Relaxed structures from a DFT study of these cases:
- the reaction La* + F* + HCOOH(g) → La(HCOO)* + HF(g) at a top La atom (originally bonded to 9 F) on LaF3(0001)
- the reaction La(HCOO)* + 2 F* → La vacancy + LaF2(HCOO)(g) at a top La atom (originally bonded to 9 F) on LaF3(0001)
- the reaction La* + 3 F* → La vacancy + LaF3(g) at a top La atom (originally bonded to 9 F) on LaF3(0001)
- the reaction La* + 3 F* + HCOOH(g) → La vacancy + LaF2(HCOO)(g) + HF(g) at a top La atom (originally bonded to 9 F) on LaF3(0001)
- the etch reaction LaF3(s) + HCOOH(g) → LaF2(HCOO)(g) + HF(g) of bulk LaF3 (P-3c1)
- a top La atom (originally bonded to 9 F) carrying 1 HCOO (the surface has 1 F fewer) on LaF3(0001)

They can include metastable forms and reference structures, such as a clean host or a free molecule. Learned potentials proposed many of the starting structures, and made any amorphous part.

A slab (1 C, 80 F, 1 H, 27 La and 2 O atoms), relaxed in r2SCAN+rVV10 with the first 24 atoms held:
111
Lattice="12.3864 0 0 6.1932 10.727 0 0 0 30" pbc="T T F"
F 9.851 0.834 6.003
F 6.738 0.966 6.004
F 1.99 1.778 6.003
F 3.66 4.408 6.004
F 12.938 4.535 6
F 8.18 5.353 6.004
F 9.845 7.982 6
F 6.738 8.114 6.003
F 14.376 8.937 6
F 10.323 3.577 6.57
F 16.513 7.152 6.57
F 10.322 10.725 6.57
F 0 0 7.025
F 6.193 3.575 7.03
F 12.386 7.151 7.018
La 8.314 2.275 7.205
La 4.007 2.389 7.205
La 12.455 2.486 7.204
La 14.505 5.848 7.205
La 10.198 5.968 7.205
La 6.259 6.062 7.205
La 8.312 9.424 7.204
La 16.392 9.543 7.204
La 12.455 9.638 7.205
F 14.448 3.576 8.008
F 8.258 7.152 8.011
F 14.453 10.726 8.013
F 2.271 0.9 8.414
F 5.833 1.158 8.417
F 10.475 1.513 8.411
F 8.467 4.477 8.408
F 12.028 4.732 8.406
F 4.277 5.092 8.429
F 14.661 8.053 8.41
F 5.835 8.312 8.404
F 10.468 8.674 8.413
F 8.124 2.131 9.607
F 12.671 2.385 9.614
F 3.964 2.629 9.61
F 14.298 5.714 9.608
F 6.485 5.981 9.603
F 10.19 6.21 9.602
F 8.11 9.299 9.608
F 12.667 9.528 9.606
F 16.385 9.774 9.619
F 4.131 0.01 10.394
F 10.315 3.575 10.362
F 4.127 7.136 10.381
La 6.189 1.158 10.848
La 10.278 1.225 10.837
F 6.197 3.587 10.81
La 12.37 4.722 10.826
La 8.3 4.797 10.822
La 6.184 8.3 10.822
La 10.285 8.377 10.84
La 14.494 8.362 10.829
F 12.38 0.005 10.901
La 2.11 1.22 10.85
La 4.086 4.773 10.864
F 12.388 7.151 10.89
F 14.436 3.586 11.305
F 8.258 7.161 11.262
F 14.454 10.719 11.272
F 4.276 2.177 12.075
F 12.074 2.434 12.076
F 8.405 2.643 12.07
F 10.433 5.689 12.051
F 5.894 5.975 12.065
F 14.635 6.194 12.063
F 16.627 9.22 12.089
F 12.094 9.561 12.067
F 8.437 9.78 12.071
F 10.098 0.875 13.247
F 6.585 1.137 13.242
F 8.117 5.146 13.236
F 6.572 8.291 13.239
F 1.893 1.528 13.256
F 3.932 4.52 13.347
F 12.682 4.807 13.264
F 10.143 8.046 13.268
F 14.277 8.594 13.272
F 4.121 0.018 13.694
F 10.3 3.554 13.686
F 4.146 7.123 13.758
La 14.519 6.012 14.438
La 6.186 6.077 14.443
La 8.361 2.361 14.481
La 12.314 2.481 14.478
La 10.269 5.831 14.457
La 16.464 9.422 14.485
La 8.372 9.553 14.474
La 12.304 9.638 14.469
La 4.064 2.286 14.558
F 6.213 3.609 14.58
F 18.56 10.725 14.605
F 12.365 7.152 14.711
F 14.394 3.65 15.062
F 8.278 7.153 15.1
F 14.463 10.695 15.092
F 5.74 0.954 15.646
F 8.681 4.418 15.649
F 2.444 0.841 15.67
F 10.391 1.74 15.669
F 11.802 4.516 15.69
F 14.912 7.989 15.694
F 5.72 8.152 15.658
F 10.378 8.968 15.686
O 4.225 5.432 15.978
O 4.248 3.367 16.839
C 4.234 4.595 16.954
H 4.229 5.032 17.967

A slab (1 C, 80 F, 1 H, 27 La and 2 O atoms), relaxed in r2SCAN+rVV10 with the first 24 atoms held:
111
Lattice="12.3864 0 0 6.1932 10.727 0 0 0 30" pbc="T T F"
F 9.851 0.834 6.003
F 6.738 0.966 6.004
F 1.99 1.778 6.003
F 3.66 4.408 6.004
F 12.938 4.535 6
F 8.18 5.353 6.004
F 9.845 7.982 6
F 6.738 8.114 6.003
F 14.376 8.937 6
F 10.323 3.577 6.57
F 16.513 7.152 6.57
F 10.322 10.725 6.57
F 0 0 7.025
F 6.193 3.575 7.03
F 12.386 7.151 7.018
La 8.314 2.275 7.205
La 4.007 2.389 7.205
La 12.455 2.486 7.204
La 14.505 5.848 7.205
La 10.198 5.968 7.205
La 6.259 6.062 7.205
La 8.312 9.424 7.204
La 16.392 9.543 7.204
La 12.455 9.638 7.205
F 14.449 3.575 8.01
F 8.258 7.154 8.013
F 14.451 10.724 8.007
F 2.27 0.895 8.404
F 5.838 1.159 8.429
F 10.472 1.518 8.414
F 8.467 4.471 8.417
F 12.026 4.729 8.413
F 4.277 5.095 8.408
F 14.661 8.051 8.406
F 5.839 8.315 8.412
F 10.469 8.671 8.41
F 8.13 2.116 9.61
F 12.665 2.374 9.608
F 3.961 2.626 9.602
F 14.302 5.717 9.601
F 6.48 5.972 9.607
F 10.184 6.206 9.606
F 8.116 9.303 9.62
F 12.677 9.528 9.608
F 16.37 9.782 9.614
F 4.143 0.007 10.384
F 10.312 3.573 10.394
F 4.132 7.145 10.363
La 2.105 1.204 10.822
La 10.273 1.219 10.85
F 6.181 3.574 10.805
La 12.376 4.719 10.841
La 4.083 4.788 10.822
La 8.29 4.782 10.847
La 6.187 8.288 10.839
La 10.284 8.371 10.829
La 14.498 8.353 10.826
La 6.212 1.152 10.865
F 12.386 7.153 10.884
F 6.19 10.72 10.903
F 14.442 3.57 11.264
F 8.262 7.159 11.275
F 14.45 10.708 11.308
F 14.625 6.189 12.049
F 4.267 2.121 12.066
F 12.086 2.42 12.071
F 8.361 2.612 12.073
F 10.446 5.698 12.066
F 5.894 5.958 12.071
F 16.624 9.238 12.074
F 12.093 9.575 12.062
F 8.47 9.789 12.09
F 1.918 1.543 13.24
F 3.868 4.457 13.234
F 8.109 5.134 13.24
F 6.571 8.313 13.249
F 10.122 0.876 13.257
F 6.508 1.142 13.347
F 12.727 4.766 13.269
F 10.194 8.07 13.272
F 14.267 8.575 13.265
F 10.308 3.561 13.693
F 4.158 7.139 13.684
F 4.146 0.031 13.756
La 4.028 2.321 14.443
La 12.307 9.569 14.438
La 12.31 2.475 14.473
La 10.273 5.837 14.469
La 14.587 5.979 14.456
La 6.161 6.057 14.481
La 16.471 9.42 14.474
La 8.381 9.55 14.485
La 8.373 2.376 14.558
F 6.153 3.576 14.571
F 6.204 10.711 14.615
F 12.396 7.134 14.715
F 14.435 3.593 15.099
F 8.278 7.18 15.087
F 14.418 10.641 15.063
F 8.686 4.496 15.643
F 4.22 5.302 15.648
F 2.469 0.879 15.66
F 10.433 1.7 15.673
F 11.812 4.501 15.687
F 14.965 7.962 15.69
F 5.68 8.122 15.671
F 10.397 8.923 15.694
O 5.568 0.947 15.976
O 7.336 2.01 16.839
C 6.281 1.381 16.954
H 5.901 1.163 17.966

A slab (1 C, 80 F, 1 H, 27 La and 2 O atoms), relaxed in r2SCAN+rVV10 with the first 24 atoms held:
111
Lattice="12.3864 0 0 6.1932 10.727 0 0 0 30" pbc="T T F"
F 9.851 0.834 6.003
F 6.738 0.966 6.004
F 1.99 1.778 6.003
F 3.66 4.408 6.004
F 12.938 4.535 6
F 8.18 5.353 6.004
F 9.845 7.982 6
F 6.738 8.114 6.003
F 14.376 8.937 6
F 10.323 3.577 6.57
F 16.513 7.152 6.57
F 10.322 10.725 6.57
F 0 0 7.025
F 6.193 3.575 7.03
F 12.386 7.151 7.018
La 8.314 2.275 7.205
La 4.007 2.389 7.205
La 12.455 2.486 7.204
La 14.505 5.848 7.205
La 10.198 5.968 7.205
La 6.259 6.062 7.205
La 8.312 9.424 7.204
La 16.392 9.543 7.204
La 12.455 9.638 7.205
F 2.063 3.575 8.015
F 8.256 7.153 8.016
F 14.453 10.725 8.014
F 2.277 0.899 8.411
F 5.838 1.152 8.424
F 10.466 1.522 8.409
F 8.47 4.478 8.413
F 12.024 4.723 8.413
F 4.272 5.099 8.41
F 14.666 8.056 8.405
F 5.838 8.305 8.41
F 10.464 8.669 8.411
F 8.11 2.138 9.607
F 12.662 2.355 9.608
F 3.989 2.638 9.603
F 14.286 5.729 9.598
F 6.477 5.953 9.606
F 10.193 6.212 9.605
F 8.1 9.304 9.619
F 12.67 9.51 9.607
F 16.401 9.789 9.607
F 4.139 0.003 10.352
F 10.313 3.577 10.376
F 4.128 7.145 10.356
La 2.121 1.211 10.842
La 10.289 1.221 10.833
La 12.372 4.724 10.841
La 4.088 4.79 10.832
La 8.295 4.79 10.836
La 6.179 8.294 10.836
La 10.286 8.376 10.836
La 14.494 8.352 10.824
La 6.188 1.151 10.863
F 6.19 3.578 10.887
F 12.383 7.155 10.928
F 6.2 10.723 10.961
F 14.441 3.577 11.271
F 8.256 7.163 11.283
F 14.454 10.716 11.288
F 14.636 6.173 12.043
F 4.238 2.103 12.064
F 12.09 2.457 12.062
F 8.407 2.593 12.063
F 10.41 5.696 12.057
F 5.902 6 12.064
F 16.595 9.243 12.06
F 12.081 9.604 12.062
F 8.512 9.777 12.086
F 3.923 4.469 13.242
F 8.088 5.076 13.245
F 10.195 0.895 13.251
F 6.527 1.154 13.324
F 1.871 1.485 13.262
F 12.673 4.823 13.274
F 10.229 8.068 13.29
F 6.535 8.373 13.255
F 14.238 8.546 13.255
F 10.294 3.558 13.653
F 4.146 7.149 13.658
F 4.16 0.055 13.785
La 14.57 6.002 14.448
La 4.018 2.358 14.528
La 8.367 2.374 14.461
La 12.279 2.46 14.468
La 10.271 5.822 14.462
La 6.133 6.047 14.472
La 16.496 9.409 14.462
La 8.392 9.571 14.483
La 12.315 9.568 14.456
F 6.194 3.564 14.622
F 6.187 10.716 14.719
F 12.377 7.132 14.789
F 14.38 3.612 15.043
F 8.274 7.16 15.05
F 14.477 10.678 15.006
F 4.184 5.347 15.627
F 2.475 0.846 15.683
F 10.352 1.757 15.677
F 8.693 4.412 15.653
F 11.763 4.467 15.69
F 14.955 7.999 15.674
F 5.665 8.082 15.677
F 10.388 8.971 15.719
O 5.815 0.878 15.947
C 5.37 1.428 17.019
O 4.622 2.413 17.003
H 5.686 0.992 17.98

A slab (1 C, 80 F, 1 H, 27 La and 2 O atoms), relaxed in r2SCAN+rVV10 with the first 24 atoms held:
111
Lattice="12.3864 0 0 6.1932 10.727 0 0 0 30" pbc="T T F"
F 9.851 0.834 6.003
F 6.738 0.966 6.004
F 1.99 1.778 6.003
F 3.66 4.408 6.004
F 12.938 4.535 6
F 8.18 5.353 6.004
F 9.845 7.982 6
F 6.738 8.114 6.003
F 14.376 8.937 6
F 10.323 3.577 6.57
F 16.513 7.152 6.57
F 10.322 10.725 6.57
F 0 0 7.025
F 6.193 3.575 7.03
F 12.386 7.151 7.018
La 8.314 2.275 7.205
La 4.007 2.389 7.205
La 12.455 2.486 7.204
La 14.505 5.848 7.205
La 10.198 5.968 7.205
La 6.259 6.062 7.205
La 8.312 9.424 7.204
La 16.392 9.543 7.204
La 12.455 9.638 7.205
F 14.446 3.572 8.003
F 8.255 7.157 8.006
F 14.458 10.725 8.009
F 2.27 0.895 8.426
F 5.844 1.175 8.401
F 10.479 1.523 8.414
F 8.451 4.473 8.405
F 12.027 4.733 8.421
F 4.287 5.082 8.402
F 14.658 8.051 8.42
F 5.832 8.31 8.404
F 10.473 8.665 8.418
F 8.158 2.13 9.607
F 12.661 2.37 9.626
F 3.95 2.61 9.608
F 14.343 5.677 9.598
F 6.467 5.999 9.604
F 10.136 6.187 9.597
F 8.106 9.305 9.621
F 12.675 9.579 9.603
F 16.413 9.777 9.616
F 10.323 3.594 10.433
F 16.495 7.136 10.405
F 10.337 10.724 10.396
F 6.19 3.578 10.694
F 12.388 7.157 10.681
La 6.206 1.159 10.818
La 10.295 1.23 10.843
La 12.399 4.736 10.842
La 4.088 4.77 10.817
La 8.28 4.801 10.822
La 6.171 8.293 10.822
La 10.283 8.353 10.836
La 14.476 8.372 10.838
La 2.126 1.214 10.871
F 6.205 10.724 10.943
F 8.248 7.182 11.24
F 14.479 10.718 11.231
F 14.432 3.563 11.275
F 4.315 2.133 12.081
F 12.089 2.413 12.1
F 8.352 2.671 12.086
F 10.524 5.8 12.056
F 5.9 5.912 12.073
F 14.497 6.224 12.057
F 16.638 9.227 12.087
F 12.09 9.466 12.076
F 8.5 9.811 12.103
F 6.712 0.951 13.153
F 3.702 4.455 13.172
F 8.2 5.336 13.171
F 6.608 8.284 13.249
F 10.071 0.875 13.264
F 12.662 4.76 13.314
F 10.144 8.11 13.333
F 14.304 8.615 13.305
F 1.931 1.517 13.366
F 10.23 3.567 13.7
F 4.176 7.08 13.7
F 4.145 0.142 13.866
F 6.208 3.601 14.122
La 8.286 2.279 14.5
La 12.25 2.479 14.485
La 10.264 5.839 14.452
La 6.253 6.046 14.478
La 14.569 5.963 14.451
La 16.482 9.368 14.475
La 8.386 9.56 14.477
La 12.32 9.658 14.47
La 4.095 2.482 14.556
F 18.554 10.708 14.595
F 12.379 7.162 14.713
F 14.337 3.617 15.135
F 8.334 7.217 15.169
F 14.492 10.6 15.161
F 6.022 1.26 15.519
F 8.405 4.466 15.543
F 4.324 5.056 15.533
F 10.344 1.758 15.694
F 11.69 4.487 15.732
F 15.033 7.871 15.725
F 5.706 8.089 15.674
F 10.416 9.104 15.764
O 2.286 0.772 16.032
O 3.697 2.157 17.039
C 2.86 1.248 17.077
H 2.57 0.818 18.049

A molecule (1 C, 2 F, 1 H, 1 La and 2 O atoms), relaxed in r2SCAN+rVV10:
7
pbc="F F F"
La -0.999 0.784 -0.02
F -2.858 0.206 0.766
F -0.854 2.721 -0.818
O 1.015 -0.176 1.007
C 1.199 -0.944 0.019
O 0.433 -0.966 -0.988
H 2.064 -1.625 0.035
